Relaxed crystal structures

AgAuF6 (P42/mcm), relaxed in PBE:
{"group": "P4_2/mcm", "cell": {"a": 5.018, "c": 9.136}, "sites": [["Au", "2a", 0, 0, 0], ["Ag", "2d", 0.5, 0.5, 0.25], ["F", "4i", 0.2744, 0.2744, 0], ["F", "8o", 0.2043, 0.2043, 0.3531]]}

AgAuF7 (Imma), relaxed in PBE:
{"group": "Imma", "cell": {"a": 11.472, "b": 7.809, "c": 7.415}, "sites": [["Ag", "4a", 0, 0, 0], ["Au", "4c", 0.25, 0.25, 0.25], ["F", "4e", 0, 0.25, 0.925], ["F", "8i", 0.2605, 0.25, 0.9907], ["F", "16j", 0.1305, 0.0737, 0.2341]]}

AgAuF8 (C2/m), relaxed in PBE:
{"group": "C2/m", "cell": {"a": 10.828, "b": 5.876, "c": 5.07, "beta": 92.75}, "sites": [["Ag", "2a", 0, 0, 0], ["Au", "2d", 0, 0.5, 0.5], ["F", "4i", 0.1546, 0, 0.1886], ["F", "4i", 0.364, 0, 0.7303], ["F", "8j", 0.0788, 0.2649, 0.7215]]}

AgHgF8 (C2/m), relaxed in PBE:
{"group": "C2/m", "cell": {"a": 10.653, "b": 6.014, "c": 5.386, "beta": 85.47}, "sites": [["Hg", "2a", 0, 0, 0], ["Ag", "2d", 0, 0.5, 0.5], ["F", "4i", 0.1677, 0, 0.1167], ["F", "4i", 0.3417, 0, 0.691], ["F", "8j", 0.0626, 0.2633, 0.7211]]}

AgHgF8 (Imm2), relaxed in PBE:
{"group": "Imm2", "cell": {"a": 8.047, "b": 8.172, "c": 5.835}, "sites": [["Ag", "2a", 0, 0, 0], ["Hg", "2b", 0, 0.5, 0.251], ["F", "4c", 0.1665, 0, 0.7653], ["F", "4c", 0.169, 0, 0.2267], ["F", "4d", 0, 0.3316, 0.0167], ["F", "4d", 0, 0.3318, 0.4825]]}

AgHgF8 (P-1), relaxed in PBE:
{"group": "P-1", "cell": {"a": 5.589, "b": 5.653, "c": 12.946, "alpha": 93.66, "beta": 87.44, "gamma": 120.08}, "sites": [["Hg", "1a", 0, 0, 0], ["Hg", "1b", 0, 0, 0.5], ["Ag", "2i", 0.3256, 0.6842, 0.1822], ["F", "2i", 0.3121, 0.3847, 0.0889], ["F", "2i", 0.6235, 0.956, 0.0945], ["F", "2i", 0.0509, 0.6964, 0.0961], ["F", "2i", 0.3394, 0.9704, 0.2715], ["F", "2i", 0.0346, 0.4249, 0.2644], ["F", "2i", 0.5941, 0.6696, 0.2617], ["F", "2i", 0.3219, 0.2576, 0.4246], ["F", "2i", 0.8017, 0.1709, 0.4553]]}
